Relaxed surfaces of Sr12SiGeTi10O36 (P2/m)

Miller indices refer to the conventional cell with roughly a = 5.5 Å, b = 7.8 Å, c = 16.4 Å, beta = 90.0°. A slab's termination, or an adsorbate's site, needn't be the most stable one. Unless it was free, the lattice is the bulk crystal's, which may come from another functional.

A (001) slab (1 Ge, 36 O, 1 Si, 12 Sr and 10 Ti atoms), relaxed in r2SCAN with the first 24 atoms held:
60
Lattice="5.4765 0 0 0 7.7677 0 0 0 31.7904" pbc="T T F"
O 1.315 0 13.024
O 4.032 3.884 13.035
O 4.194 0 13.059
O 1.278 3.884 13.203
Ti 2.735 0 14.425
O 2.738 1.932 14.452
Sr 5.473 1.915 14.452
Ti 2.739 3.884 14.492
O 2.738 5.836 14.452
Sr 5.473 5.853 14.452
O 1.349 0 15.814
O 4.191 3.884 15.77
O 4.081 0 15.859
O 1.464 3.884 15.945
Ti 5.476 0 17.233
O 0.001 1.936 17.229
Sr 2.738 1.922 17.233
Ti 0 3.884 17.229
O 0.001 5.831 17.229
Sr 2.738 5.846 17.233
O 4.02 3.884 18.515
O 1.421 0 18.602
O 4.105 0 18.651
O 1.284 3.884 18.689
O 1.174 3.884 7.949
O 4.45 0 7.973
O 2.759 1.91 9
Ti 2.53 3.884 9.044
O 2.759 5.858 9
Ti 3.11 0 9.077
Sr 0.089 1.927 9.066
Sr 0.089 5.841 9.066
O 4.354 3.884 10.162
O 1.209 0 10.428
O 4.117 0 10.604
O 1.572 3.884 10.584
Si 0.034 0 11.757
Sr 2.714 1.894 11.758
O 5.468 1.863 11.762
Ti 5.42 3.884 11.751
Sr 2.714 5.873 11.758
O 5.468 5.904 11.762
Ge 2.762 0 19.977
O 2.727 1.915 19.976
Sr 5.446 1.913 19.96
Ti 2.671 3.884 19.99
O 2.727 5.853 19.976
Sr 5.446 5.855 19.96
O 1.274 0 21.152
O 4.296 3.884 21.154
O 3.958 0 21.426
O 1.585 3.884 21.561
Ti 0.307 0 22.698
Sr 2.776 1.935 22.711
Ti 5.231 3.884 22.709
Sr 2.776 5.833 22.711
O 0.006 1.928 22.783
O 0.006 5.839 22.783
O 1.672 0 23.782
O 3.857 3.884 23.79

A (001) slab (1 Ge, 36 O, 1 Si, 12 Sr and 10 Ti atoms), relaxed in r2SCAN with the first 24 atoms held:
60
Lattice="5.4765 0 0 0 7.7677 0 0 0 31.785" pbc="T T F"
O 4.198 3.884 13.099
O 1.283 0 13.242
O 4.161 0 13.278
O 1.445 3.884 13.267
Si 0 0 14.544
O 0 1.845 14.544
Sr 2.738 1.921 14.544
Ti 0 3.884 14.544
Sr 2.738 5.846 14.544
O 0 5.923 14.544
O 1.315 0 15.811
O 4.194 0 15.846
O 4.032 3.884 15.822
O 1.278 3.884 15.99
Ti 2.735 0 17.212
O 2.738 1.932 17.239
Sr 5.473 1.915 17.239
O 2.738 5.836 17.239
Sr 5.473 5.853 17.239
Ti 2.739 3.884 17.279
O 1.349 0 18.602
O 4.081 0 18.646
O 4.191 3.884 18.557
O 1.464 3.884 18.732
O 3.765 0 8.008
O 1.604 3.884 8.005
O 5.459 1.926 9.002
O 5.459 5.841 9.002
Ti 5.15 0 9.076
Sr 2.685 1.938 9.075
Ti 0.23 3.884 9.089
Sr 2.685 5.83 9.075
O 3.871 3.884 10.224
O 1.511 0 10.363
O 4.219 0 10.629
O 1.164 3.884 10.643
O 2.734 1.941 11.842
Ti 2.788 3.884 11.798
O 2.734 5.827 11.842
Ti 2.669 0 11.862
Sr 5.468 1.904 11.871
Sr 5.468 5.864 11.871
Ti 0.063 0 19.984
O 5.457 1.916 20.04
Sr 2.795 1.954 20.005
Sr 2.795 5.814 20.005
O 5.457 5.852 20.04
Ti 0.081 3.884 20.079
O 1.544 0 21.195
O 3.941 3.884 21.16
O 1.171 3.884 21.582
O 4.226 0 21.773
Ge 2.609 0 22.67
O 2.752 1.959 22.746
Ti 3.064 3.884 22.749
O 2.752 5.809 22.746
Sr 0.106 1.889 22.882
Sr 0.106 5.879 22.882
O 4.45 3.884 23.815
O 1.358 0 23.891

A (010) slab (2 Ge, 72 O, 2 Si, 24 Sr and 20 Ti atoms), relaxed in r2SCAN with the first 60 atoms held:
120
Lattice="5.4765 0 0 0 16.4347 0 0 0 28.9879" pbc="T T F"
O 0 0 11.481
O 2.738 8.217 11.544
Sr 2.738 0 11.558
Sr 0.003 2.695 11.551
O 2.739 2.695 11.568
Sr 2.738 5.476 11.558
O 5.476 5.472 11.573
Sr 0 8.217 11.561
O 0.001 10.963 11.573
Sr 2.738 10.959 11.558
O 2.738 13.74 11.568
Sr 5.473 13.74 11.551
Ti 0 0 13.52
O 1.445 1.278 13.52
O 4.198 1.446 13.52
Ti 2.738 2.735 13.52
O 1.286 4.012 13.52
O 4.013 4.188 13.52
Ti 0 5.471 13.52
O 1.456 6.758 13.52
O 4.193 6.932 13.52
Ti 2.738 8.217 13.52
O 1.284 9.503 13.52
O 4.02 9.677 13.52
Ti 0 10.963 13.52
O 1.464 12.247 13.52
O 4.191 12.422 13.52
Ti 2.739 13.7 13.52
O 1.279 14.989 13.52
O 4.032 15.157 13.52
Sr 2.738 0 15.483
Sr 0.003 2.695 15.489
O 2.739 2.695 15.472
Sr 2.738 5.476 15.482
O 5.476 5.472 15.468
Sr 0 8.217 15.48
O 2.738 8.217 15.496
O 0.001 10.963 15.468
Sr 2.738 10.959 15.482
O 2.738 13.74 15.472
Sr 5.473 13.74 15.489
O 0 0 15.559
Si 0 0 17.404
O 1.283 1.302 17.404
O 4.161 1.267 17.404
Ti 2.742 2.668 17.404
O 1.395 4.101 17.404
O 4.128 4.057 17.404
Ti 0.001 5.476 17.404
O 4.055 6.844 17.404
O 1.371 6.894 17.404
Ge 2.738 8.217 17.404
O 4.105 9.541 17.404
O 1.421 9.59 17.404
Ti 0 10.959 17.404
O 4.081 12.333 17.404
O 1.349 12.377 17.404
Ti 2.735 13.767 17.404
O 4.194 15.133 17.404
O 1.316 15.168 17.404
O 2.737 2.628 7.678
O 0.001 5.512 7.668
O 2.738 8.217 7.723
O 5.476 10.923 7.668
O 2.739 13.806 7.678
O 0 0 7.853
Sr 2.738 0 7.893
Sr 0.001 2.638 7.884
Sr 2.738 5.504 7.87
Sr 0 8.217 7.875
Sr 2.739 10.931 7.87
Sr 5.475 13.797 7.884
Si 0 0 9.644
Ti 2.74 2.673 9.581
O 1.382 4.087 9.59
O 4.112 4.07 9.589
Ti 0 5.472 9.566
O 1.386 6.874 9.634
O 4.072 6.856 9.633
Ge 2.738 8.217 9.613
O 1.404 9.579 9.633
O 4.09 9.561 9.634
Ti 0 10.962 9.566
O 4.094 12.348 9.59
O 1.365 12.364 9.589
Ti 2.737 13.762 9.581
O 1.296 1.296 9.656
O 4.169 1.284 9.656
O 4.18 15.139 9.656
O 1.307 15.151 9.656
O 0 0 19.229
O 2.738 8.217 19.311
Sr 2.738 0 19.419
Sr 0.002 2.736 19.436
O 2.737 2.72 19.353
O -0.001 5.469 19.364
O 0.001 10.966 19.364
O 2.739 13.714 19.353
Sr 5.475 13.699 19.436
Sr 2.739 5.467 19.458
Sr 0 8.217 19.45
Sr 2.738 10.967 19.458
Ti 0 0 21.1
O 1.365 1.358 21.249
O 4.114 1.363 21.247
Ti 2.739 2.727 21.199
Ti 0.001 5.473 21.208
Ti 2.738 8.217 21.165
Ti 5.475 10.962 21.208
Ti 2.737 13.707 21.199
O 1.362 15.072 21.247
O 4.111 15.077 21.249
O 1.366 4.098 21.291
O 4.1 4.104 21.29
O 1.373 6.844 21.277
O 4.108 6.85 21.278
O 1.369 9.584 21.278
O 4.104 9.59 21.277
O 1.376 12.331 21.29
O 4.11 12.337 21.291
